Relaxed structures from a DFT study of these cases:
- the reaction Ti(hfac)2* + Hhfac(g) → Ti(hfac)3* + H* (on O) at a top Ti atom (originally bonded to 5 O) on bare rutile TiO2(110)
- a top Ti atom (originally bonded to 5 O) carrying 2 hfac (the surface has 2 H on its O atoms) on bare rutile TiO2(110)
- a top Ti atom (originally bonded to 5 O) carrying 3 hfac (the surface has 3 H on its O atoms) on bare rutile TiO2(110)

They can include metastable forms and reference structures, such as a clean host or a free molecule. Learned potentials proposed many of the starting structures, and made any amorphous part.

A slab (C15F18H18O84Ti36), relaxed in r2SCAN+rVV10 with the first 54 atoms held:
171
Lattice="10.9719 0 0 3.3121 10.4601 0 0 0 30" pbc="T T F"
H 0.693 0.504 6
H 3.074 2.247 6
H 5.455 3.991 6
H 7.835 5.734 6
H 10.216 7.477 6
H 12.597 9.221 6
H 6.201 1.511 6.433
O 2.484 1.582 6.391
O 4.865 3.325 6.391
H 8.581 3.255 6.433
H 10.962 4.998 6.433
O 7.245 5.068 6.391
H 2.371 6.741 6.433
O 9.626 6.812 6.391
H 4.751 8.485 6.433
O 12.007 8.555 6.391
H 7.132 10.228 6.433
O 3.415 10.299 6.391
O 6.676 0.872 7.001
O 9.057 2.615 7.001
O 11.438 4.358 7.001
O 2.846 6.102 7.001
O 5.227 7.845 7.001
O 7.608 9.588 7.001
Ti 0 0 8.27
Ti 5.486 0 8.27
O 9.032 0.152 8.27
O 4.321 1.591 8.27
Ti 2.381 1.743 8.27
Ti 7.867 1.743 8.27
O 11.413 1.895 8.27
O 6.701 3.335 8.27
Ti 4.761 3.487 8.27
Ti 10.247 3.487 8.27
O 2.821 3.639 8.27
O 9.082 5.078 8.27
Ti 1.656 5.23 8.27
Ti 7.142 5.23 8.27
O 5.202 5.382 8.27
O 11.463 6.821 8.27
Ti 4.037 6.973 8.27
Ti 9.523 6.973 8.27
O 7.583 7.125 8.27
O 2.871 8.565 8.27
Ti 6.417 8.717 8.27
Ti 11.903 8.717 8.27
O 9.963 8.869 8.27
O 5.252 10.308 8.27
O 6.676 0.872 9.538
O 9.057 2.615 9.538
O 11.438 4.358 9.538
O 2.846 6.102 9.538
O 5.227 7.845 9.538
O 7.608 9.588 9.538
O 10.971 0.02 10.294
O 2.396 1.754 10.299
O 4.759 3.501 10.315
O 7.124 5.216 10.293
O 9.524 6.981 10.281
O 11.929 8.741 10.29
Ti 8.29 6.079 11.428
Ti 10.729 7.879 11.417
O 4.737 1.017 11.525
O 7.109 2.767 11.52
Ti 5.867 4.284 11.52
O 9.509 4.539 11.518
O 11.874 6.273 11.503
O 7.177 7.682 11.539
Ti 5.216 7.839 11.523
O 3.302 8.013 11.508
O 9.559 9.431 11.545
O 5.675 9.735 11.504
Ti 13.171 9.665 11.491
O 8.623 0.714 11.588
Ti 1.274 0.919 11.568
Ti 6.656 0.894 11.598
O 10.999 2.476 11.574
Ti 9.058 2.619 11.649
O 2.418 4.228 11.572
Ti 11.417 4.366 11.624
O 4.8 5.956 11.585
Ti 2.816 6.112 11.601
Ti 7.601 9.603 11.601
Ti 3.503 2.595 11.667
O 2.365 1.746 12.81
O 7.193 5.226 12.814
O 9.547 6.979 12.817
O 11.907 8.682 12.811
O 4.79 3.422 12.911
O 3.373 10.406 12.87
O 6.604 0.919 13.517
O 9.002 2.715 13.493
O 11.441 4.443 13.534
O 2.795 6.196 13.501
O 5.219 7.934 13.512
O 7.569 9.617 13.508
H 1.194 2.102 14.169
Ti 7.132 5.185 14.609
Ti 9.526 7.008 14.594
Ti 11.935 8.737 14.59
O 11.339 1.932 14.668
O 5.228 5.428 14.739
Ti 4.072 6.894 14.702
O 9.034 0.144 14.765
Ti 6.479 8.696 14.76
Ti 3.336 10.44 14.774
Ti 5.616 0.073 14.925
Ti 7.898 1.792 14.923
Ti 4.623 3.433 14.88
O 6.758 3.414 14.908
O 2.945 3.909 14.923
O 7.607 7.17 14.877
O 2.844 8.597 14.872
O 9.973 8.877 14.926
Ti 10.205 3.533 14.958
O 9.058 5.174 14.965
Ti 12.533 5.199 14.951
O 11.423 6.902 14.996
O 5.265 10.294 15.21
O 4.253 1.565 15.264
O 6.736 0.897 16.047
O 9.125 2.563 16.032
O 5.22 7.779 16.047
O 11.427 4.362 16.075
O 2.874 6.234 16.109
O 7.578 9.658 16.068
Ti 3.105 0.626 16.502
O 10.717 0.11 16.773
H 4.71 8.221 16.762
O 5.016 3.673 16.868
F 6.903 5.55 16.927
H 2.694 6.814 16.871
O 1.748 1.903 17.116
F 11.819 9.472 17.61
C 10.277 0.596 17.826
C 5.717 3.714 17.903
O 5.815 9.748 17.928
F 8.061 4.082 18.029
C 6.888 4.706 17.994
F 8.112 7.644 18.012
O 4.036 1.438 18.135
C 1.006 2.302 18.057
O 3.471 8.099 18.074
F 2.433 4.2 18.164
C 12.327 10.398 18.433
C 10.821 1.69 18.506
F 8.072 0.857 18.671
C 6.221 8.863 18.74
F 8.522 9.648 18.678
C 1.475 3.553 18.818
C 7.742 8.591 18.899
C 4.646 1.915 19.11
C 5.548 2.969 19.06
F 11.434 4.387 19.062
F 6.793 5.462 19.089
C 4.052 7.77 19.118
H 10.304 2.099 19.362
C 5.392 8.032 19.473
F 12.615 9.806 19.601
F 12.996 6.673 19.71
H 6.112 3.227 19.944
F 1.98 3.168 20.012
C 3.27 6.895 20.122
F 8.026 8.126 20.123
F 3.877 5.698 20.28
H 5.816 7.47 20.291
F 3.393 0.457 20.526
C 4.421 1.309 20.515
F 5.518 0.656 20.929
F 3.217 7.48 21.329
F 4.174 2.273 21.411

A slab (C15F18H18O84Ti36), relaxed in r2SCAN+rVV10 with the first 54 atoms held:
171
Lattice="10.9719 0 0 3.3121 10.4601 0 0 0 30" pbc="T T F"
H 0.693 0.504 6
H 3.074 2.247 6
H 5.455 3.991 6
H 7.835 5.734 6
H 10.216 7.477 6
H 12.597 9.221 6
H 6.201 1.511 6.433
O 2.484 1.582 6.391
O 4.865 3.325 6.391
H 8.581 3.255 6.433
H 10.962 4.998 6.433
O 7.245 5.068 6.391
H 2.371 6.741 6.433
O 9.626 6.812 6.391
H 4.751 8.485 6.433
O 12.007 8.555 6.391
H 7.132 10.228 6.433
O 3.415 10.299 6.391
O 6.676 0.872 7.001
O 9.057 2.615 7.001
O 11.438 4.358 7.001
O 2.846 6.102 7.001
O 5.227 7.845 7.001
O 7.608 9.588 7.001
Ti 0 0 8.27
Ti 5.486 0 8.27
O 9.032 0.152 8.27
O 4.321 1.591 8.27
Ti 2.381 1.743 8.27
Ti 7.867 1.743 8.27
O 11.413 1.895 8.27
O 6.701 3.335 8.27
Ti 4.761 3.487 8.27
Ti 10.247 3.487 8.27
O 2.821 3.639 8.27
O 9.082 5.078 8.27
Ti 1.656 5.23 8.27
Ti 7.142 5.23 8.27
O 5.202 5.382 8.27
O 11.463 6.821 8.27
Ti 4.037 6.973 8.27
Ti 9.523 6.973 8.27
O 7.583 7.125 8.27
O 2.871 8.565 8.27
Ti 6.417 8.717 8.27
Ti 11.903 8.717 8.27
O 9.963 8.869 8.27
O 5.252 10.308 8.27
O 6.676 0.872 9.538
O 9.057 2.615 9.538
O 11.438 4.358 9.538
O 2.846 6.102 9.538
O 5.227 7.845 9.538
O 7.608 9.588 9.538
O 0.005 0.014 10.292
O 2.386 1.76 10.292
O 4.767 3.5 10.3
O 7.132 5.222 10.296
O 9.529 6.98 10.289
O 11.928 8.736 10.292
Ti 8.283 6.111 11.443
Ti 10.726 7.9 11.44
O 4.749 1.018 11.512
O 7.112 2.768 11.523
Ti 5.859 4.317 11.502
O 9.502 4.531 11.528
O 11.874 6.267 11.515
O 7.178 7.683 11.538
Ti 5.201 7.869 11.502
O 3.303 8.01 11.507
O 9.558 9.426 11.545
O 5.674 9.728 11.508
Ti 13.169 9.678 11.483
O 8.625 0.719 11.578
Ti 6.676 0.911 11.567
Ti 1.251 0.961 11.618
O 10.994 2.478 11.587
Ti 3.492 2.591 11.634
O 2.411 4.227 11.581
Ti 11.409 4.386 11.623
O 4.795 5.953 11.569
Ti 2.82 6.11 11.602
Ti 7.596 9.627 11.573
Ti 9.049 2.645 11.684
O 2.406 1.722 12.791
O 7.175 5.229 12.828
O 9.548 6.963 12.829
O 11.919 8.694 12.818
O 4.791 3.445 12.888
O 3.363 10.422 12.87
O 6.633 0.922 13.5
O 8.995 2.697 13.531
O 11.395 4.431 13.547
O 2.796 6.206 13.504
O 5.212 7.898 13.504
O 7.574 9.617 13.494
Ti 7.109 5.191 14.626
Ti 9.558 6.961 14.615
Ti 11.985 8.747 14.608
Ti 3.982 6.967 14.742
Ti 6.469 8.657 14.675
Ti 5.676 0.035 14.832
Ti 0.073 0.145 14.772
O 9.033 0.14 14.85
O 11.21 1.875 14.841
Ti 4.608 3.478 14.81
O 5.201 5.444 14.82
O 6.7 3.419 14.933
O 2.916 3.884 14.881
Ti 12.504 5.162 14.926
O 7.596 7.169 14.892
O 2.847 8.554 14.909
O 9.978 8.859 14.909
Ti 7.884 1.811 14.985
Ti 10.225 3.469 15.003
O 9.027 5.171 15
O 11.433 6.887 14.992
O 4.261 1.535 15.183
O 5.324 10.28 15.207
O 6.702 0.867 16.039
O 9.013 2.646 16.116
O 11.442 4.334 16.097
O 2.842 6.188 16.145
O 5.235 7.805 16.068
O 7.615 9.614 16.059
Ti 3.194 0.657 16.388
H 4.8 8.439 16.652
H 3.296 5.598 16.761
O 10.818 0.024 16.874
O 4.772 3.61 16.869
H 8.185 8.836 16.967
F 6.922 5.488 17.127
O 2.008 1.891 17.265
O 8.78 8.16 17.56
C 10.375 0.645 17.848
F 11.85 9.588 17.753
C 5.494 3.723 17.888
O 4.478 0.956 18.048
O 5.828 9.686 18.007
C 6.077 5.117 18.131
C 1.204 2.285 18.169
F 5.085 6.013 18.183
F 2.444 4.313 18.361
C 9.062 0.116 18.478
C 10.946 1.763 18.488
F 8.162 1.107 18.573
F 9.494 5.779 18.629
C 8.317 7.817 18.701
C 5.189 1.515 18.9
C 5.745 2.793 18.876
C 6.024 8.898 18.946
C 1.753 3.407 19.06
F 3.727 8.397 19.063
H 10.396 2.217 19.3
F 6.774 5.206 19.263
C 7.133 8.116 19.338
C 9.316 6.871 19.387
F 10.501 7.477 19.516
H 6.358 3.087 19.71
F 11.773 4.044 19.741
F 12.59 10.117 19.72
C 4.766 8.749 19.84
F 9.464 10.039 19.89
F 2.605 2.859 19.954
C 5.45 0.686 20.178
H 7.006 7.616 20.284
F 4.477 9.925 20.414
F 8.918 6.476 20.601
F 4.279 0.309 20.717
F 4.875 7.835 20.809
F 6.129 1.357 21.114

A slab (C15F18H18O84Ti36), relaxed in r2SCAN+rVV10 with the first 54 atoms held:
171
Lattice="10.9719 0 0 3.3121 10.4601 0 0 0 30" pbc="T T F"
H 0.693 0.504 6
H 3.074 2.247 6
H 5.455 3.991 6
H 7.835 5.734 6
H 10.216 7.477 6
H 12.597 9.221 6
H 6.201 1.511 6.433
O 2.484 1.582 6.391
O 4.865 3.325 6.391
H 8.581 3.255 6.433
H 10.962 4.998 6.433
O 7.245 5.068 6.391
H 2.371 6.741 6.433
O 9.626 6.812 6.391
H 4.751 8.485 6.433
O 12.007 8.555 6.391
H 7.132 10.228 6.433
O 3.415 10.299 6.391
O 6.676 0.872 7.001
O 9.057 2.615 7.001
O 11.438 4.358 7.001
O 2.846 6.102 7.001
O 5.227 7.845 7.001
O 7.608 9.588 7.001
Ti 0 0 8.27
Ti 5.486 0 8.27
O 9.032 0.152 8.27
O 4.321 1.591 8.27
Ti 2.381 1.743 8.27
Ti 7.867 1.743 8.27
O 11.413 1.895 8.27
O 6.701 3.335 8.27
Ti 4.761 3.487 8.27
Ti 10.247 3.487 8.27
O 2.821 3.639 8.27
O 9.082 5.078 8.27
Ti 1.656 5.23 8.27
Ti 7.142 5.23 8.27
O 5.202 5.382 8.27
O 11.463 6.821 8.27
Ti 4.037 6.973 8.27
Ti 9.523 6.973 8.27
O 7.583 7.125 8.27
O 2.871 8.565 8.27
Ti 6.417 8.717 8.27
Ti 11.903 8.717 8.27
O 9.963 8.869 8.27
O 5.252 10.308 8.27
O 6.676 0.872 9.538
O 9.057 2.615 9.538
O 11.438 4.358 9.538
O 2.846 6.102 9.538
O 5.227 7.845 9.538
O 7.608 9.588 9.538
O 10.973 0.017 10.291
O 2.399 1.751 10.295
O 4.759 3.496 10.309
O 7.132 5.215 10.296
O 9.528 6.976 10.289
O 11.928 8.733 10.294
Ti 8.292 6.083 11.441
Ti 10.727 7.876 11.435
O 4.741 1.016 11.529
O 7.112 2.765 11.527
Ti 5.865 4.293 11.513
O 9.508 4.535 11.53
O 11.876 6.27 11.514
O 7.178 7.679 11.528
Ti 5.219 7.847 11.52
O 3.303 8.011 11.507
O 9.563 9.429 11.534
O 5.678 9.732 11.509
Ti 13.166 9.663 11.482
O 8.626 0.714 11.581
Ti 1.275 0.921 11.57
Ti 6.665 0.901 11.6
O 10.999 2.473 11.569
O 2.419 4.228 11.571
Ti 11.421 4.366 11.619
O 4.796 5.95 11.569
Ti 2.823 6.114 11.595
Ti 7.615 9.603 11.583
Ti 3.507 2.595 11.66
Ti 9.063 2.622 11.661
O 2.367 1.747 12.805
O 7.17 5.233 12.821
O 9.54 6.984 12.838
O 11.909 8.695 12.82
O 4.791 3.431 12.9
O 3.373 10.408 12.866
O 6.625 0.899 13.518
O 9.011 2.698 13.505
O 11.439 4.421 13.528
O 2.808 6.206 13.505
O 5.229 7.9 13.497
O 7.598 9.593 13.49
H 1.204 2.112 14.209
Ti 7.112 5.184 14.617
Ti 9.542 6.987 14.626
Ti 11.943 8.727 14.604
O 11.344 1.932 14.694
Ti 4.062 6.914 14.711
Ti 6.506 8.683 14.721
O 9.063 0.147 14.796
O 5.224 5.441 14.815
Ti 3.338 10.448 14.76
Ti 5.634 0.054 14.922
Ti 7.893 1.799 14.938
Ti 4.611 3.382 14.865
O 6.731 3.402 14.902
O 2.929 3.87 14.898
O 9.052 5.15 14.937
Ti 12.54 5.173 14.921
O 11.449 6.885 14.944
O 7.606 7.146 14.892
O 2.86 8.591 14.877
O 9.994 8.861 14.941
Ti 10.198 3.536 14.979
O 4.263 1.522 15.209
O 5.285 10.281 15.169
O 6.737 0.896 16.041
O 5.226 7.807 16.048
O 7.576 9.617 16.045
O 9.1 2.592 16.063
O 11.439 4.36 16.076
O 2.847 6.227 16.116
Ti 3.116 0.58 16.477
H 4.807 8.405 16.682
O 10.861 0.127 16.791
O 4.88 3.589 16.839
H 3.253 5.726 16.834
F 7.094 5.388 17.045
O 1.893 1.971 17.146
F 9.558 6.725 17.278
F 11.934 9.591 17.489
C 10.38 0.668 17.803
C 5.599 3.708 17.868
O 5.787 9.826 17.927
F 5.256 5.995 18.047
O 4.217 1.263 18.083
C 1.133 2.353 18.079
C 6.225 5.078 18.056
O 9.14 9.526 18.196
F 2.55 4.264 18.255
C 9.085 0.037 18.356
C 10.918 1.768 18.478
C 9.578 7.253 18.55
F 8.151 0.968 18.567
C 8.629 8.491 18.567
F 3.86 8.177 18.742
F 10.833 7.585 18.811
C 6.116 8.91 18.767
C 5.724 2.839 18.927
C 1.634 3.545 18.913
C 4.893 1.717 19.01
C 7.285 8.246 19.026
F 6.906 5.19 19.188
H 10.38 2.185 19.318
F 11.618 4.355 19.288
F 9.234 6.265 19.379
F 12.628 9.881 19.523
C 4.874 8.507 19.577
H 7.184 7.414 19.705
H 6.304 3.131 19.786
F 2.231 3.074 20.029
F 4.454 9.549 20.308
C 4.741 1.104 20.426
F 5.063 7.478 20.408
F 3.585 0.455 20.547
F 5.743 0.261 20.706
F 4.765 2.073 21.357

A slab (C15F18H18O84Ti36), relaxed in r2SCAN+rVV10 with the first 54 atoms held:
171
Lattice="10.9719 0 0 3.3121 10.4601 0 0 0 30" pbc="T T F"
H 0.693 0.504 6
H 3.074 2.247 6
H 5.455 3.991 6
H 7.835 5.734 6
H 10.216 7.477 6
H 12.597 9.221 6
H 6.201 1.511 6.433
O 2.484 1.582 6.391
O 4.865 3.325 6.391
H 8.581 3.255 6.433
H 10.962 4.998 6.433
O 7.245 5.068 6.391
H 2.371 6.741 6.433
O 9.626 6.812 6.391
H 4.751 8.485 6.433
O 12.007 8.555 6.391
H 7.132 10.228 6.433
O 3.415 10.299 6.391
O 6.676 0.872 7.001
O 9.057 2.615 7.001
O 11.438 4.358 7.001
O 2.846 6.102 7.001
O 5.227 7.845 7.001
O 7.608 9.588 7.001
Ti 0 0 8.27
Ti 5.486 0 8.27
O 9.032 0.152 8.27
O 4.321 1.591 8.27
Ti 2.381 1.743 8.27
Ti 7.867 1.743 8.27
O 11.413 1.895 8.27
O 6.701 3.335 8.27
Ti 4.761 3.487 8.27
Ti 10.247 3.487 8.27
O 2.821 3.639 8.27
O 9.082 5.078 8.27
Ti 1.656 5.23 8.27
Ti 7.142 5.23 8.27
O 5.202 5.382 8.27
O 11.463 6.821 8.27
Ti 4.037 6.973 8.27
Ti 9.523 6.973 8.27
O 7.583 7.125 8.27
O 2.871 8.565 8.27
Ti 6.417 8.717 8.27
Ti 11.903 8.717 8.27
O 9.963 8.869 8.27
O 5.252 10.308 8.27
O 6.676 0.872 9.538
O 9.057 2.615 9.538
O 11.438 4.358 9.538
O 2.846 6.102 9.538
O 5.227 7.845 9.538
O 7.608 9.588 9.538
O 10.97 0.021 10.287
O 2.388 1.761 10.295
O 4.754 3.502 10.301
O 7.133 5.24 10.3
O 9.521 6.983 10.306
O 11.904 8.734 10.3
Ti 13.113 9.667 11.436
O 4.74 1.029 11.504
O 7.114 2.774 11.499
Ti 5.866 4.337 11.472
O 9.509 4.539 11.526
Ti 8.286 6.142 11.492
O 11.869 6.268 11.51
Ti 5.179 7.878 11.51
Ti 10.665 7.882 11.506
O 3.293 8.013 11.485
O 9.561 9.442 11.55
O 5.671 9.741 11.487
O 8.627 0.725 11.586
Ti 1.244 0.949 11.574
Ti 6.653 0.933 11.58
O 10.993 2.478 11.577
O 2.417 4.234 11.579
Ti 11.397 4.394 11.618
O 4.792 5.957 11.581
Ti 2.801 6.12 11.595
O 7.169 7.687 11.55
Ti 7.591 9.631 11.56
Ti 3.489 2.613 11.655
Ti 9.049 2.65 11.663
O 2.366 1.747 12.803
O 7.185 5.18 12.806
O 11.942 8.683 12.811
O 4.787 3.428 12.896
O 9.538 6.993 12.887
O 3.373 10.414 12.869
O 6.627 0.969 13.498
O 9.003 2.727 13.515
O 11.421 4.436 13.543
O 2.769 6.227 13.506
O 5.165 7.949 13.481
O 7.572 9.653 13.46
H 1.207 2.13 14.262
Ti 7.11 5.19 14.595
Ti 11.955 8.716 14.59
Ti 0.014 -0.001 14.732
O 11.343 1.941 14.734
O 5.193 5.433 14.738
Ti 4.044 6.925 14.702
O 7.507 7.148 14.701
Ti 6.477 8.712 14.658
O 9.068 0.152 14.802
Ti 4.607 3.441 14.82
Ti 9.476 7.069 14.789
O 10.018 8.938 14.811
Ti 5.638 0.093 14.863
Ti 7.896 1.814 14.944
O 6.728 3.414 14.942
O 2.917 3.892 14.918
Ti 12.515 5.197 14.929
O 2.864 8.596 14.886
Ti 10.186 3.561 14.989
O 9.024 5.192 15.007
O 11.412 6.911 14.993
O 4.267 1.558 15.216
O 5.291 10.283 15.187
O 6.74 0.883 16.034
O 5.242 7.767 16.03
O 7.625 9.621 15.977
O 9.108 2.587 16.068
O 11.429 4.372 16.088
O 2.844 6.236 16.125
Ti 3.181 0.573 16.436
H 4.846 8.365 16.678
O 10.842 0.051 16.827
H 3.253 5.695 16.812
O 9.008 7.52 16.797
O 4.925 3.655 16.875
F 6.782 5.595 16.934
O 1.942 1.85 17.237
F 11.877 9.531 17.613
C 10.374 0.609 17.83
C 5.714 3.637 17.847
O 5.936 9.584 17.854
C 6.778 4.74 17.992
C 8.823 7.685 18.014
O 4.346 1.071 18.054
C 1.157 2.263 18.142
F 8.005 4.236 18.097
F 10.999 6.722 18.165
F 2.489 4.233 18.287
C 10.909 1.726 18.493
C 12.426 10.424 18.45
C 6.473 8.766 18.65
F 8.191 0.884 18.751
C 7.726 8.15 18.78
C 5.725 2.771 18.929
C 9.97 7.119 18.908
C 4.976 1.604 18.987
C 1.703 3.417 18.996
F 6.533 5.477 19.081
F 4.527 7.562 19.14
H 10.36 2.164 19.314
F 11.711 4.14 19.56
F 9.539 6.061 19.624
F 12.757 9.782 19.578
C 5.43 8.378 19.735
H 6.346 3.022 19.777
H 7.846 7.806 19.803
F 10.411 8.036 19.781
F 2.463 2.896 19.986
F 4.761 9.445 20.178
C 4.967 0.867 20.343
F 9.221 10.374 20.365
F 3.78 0.285 20.557
F 5.925 7.733 20.793
F 5.204 1.699 21.364
